Relaxed surfaces of ZnSnN2 (Pna21)

Miller indices refer to the conventional cell with roughly a = 5.8 Å, b = 6.7 Å, c = 5.5 Å. A slab's termination, or an adsorbate's site, needn't be the most stable one. Unless it was free, the lattice is the bulk crystal's, which may come from another functional.

A (121) slab (32 N, 16 Sn and 16 Zn atoms), relaxed in r2SCAN with the first 24 atoms held:
64
Lattice="8.0096 0 0 -0.5271 10.4503 0 0 0 24.6035" pbc="T T F"
Zn -0.09 2.076 10.909
Zn 5.785 4.688 10.909
Sn 3.626 7.316 10.896
Sn 1.492 9.929 10.896
Sn 4.641 1.552 11.349
Sn 2.507 4.166 11.35
Zn 0.352 6.796 11.334
Zn 6.227 9.408 11.334
N 6.528 0.919 11.877
N 4.394 3.537 11.884
N 2.232 6.143 11.889
N 0.098 8.751 11.883
N 3.2 0.414 12.314
N 1.066 3.021 12.308
N 6.947 5.655 12.289
N 4.813 8.273 12.296
Zn 2.044 1.632 13.483
Sn -0.115 4.259 13.47
Sn 5.76 6.873 13.471
Zn 3.651 9.47 13.483
Sn 6.776 1.109 13.924
Zn 4.62 3.74 13.909
Zn 2.486 6.352 13.909
Sn 0.373 8.946 13.924
N 5.405 4.584 7.428
N 6.423 0.824 7.558
Sn 7.491 10.132 8.132
Sn 5.9 2.675 8.255
Sn 0.411 4.489 8.501
Zn 3.843 4.731 8.485
Sn 6.156 6.832 8.704
Zn 1.22 8.007 8.663
Zn 4.545 10.15 8.758
Zn 2.461 1.961 9.125
N 0.138 6.495 9.207
N 6.022 8.876 9.2
N 4.348 1.488 9.297
N 2.286 3.931 9.285
N 0.999 0.82 9.719
N 2.725 8.751 9.664
N 7.058 3.501 9.819
N 4.692 5.987 9.837
N 0.646 0.465 14.443
N 6.484 3.076 14.426
N 4.339 5.705 14.381
N 2.237 8.305 14.449
N 3.224 2.61 14.882
N 1.041 5.288 14.871
N 6.959 7.818 14.91
N 4.807 10.433 14.923
Zn 5.556 8.834 15.823
Zn 7.565 6.164 15.89
Sn 2.115 3.953 16.118
Zn 1.238 1.032 16.283
Sn 4.366 1.407 16.259
Sn 2.714 8.763 16.403
Zn 6.905 3.449 16.475
Sn 4.46 5.749 16.516
N 0.632 2.734 16.792
N 2.795 0.146 16.962
N 6.329 5.193 16.967
N 4.348 7.78 16.957
N 0.815 7.149 18.377
N 0.629 7.02 19.447
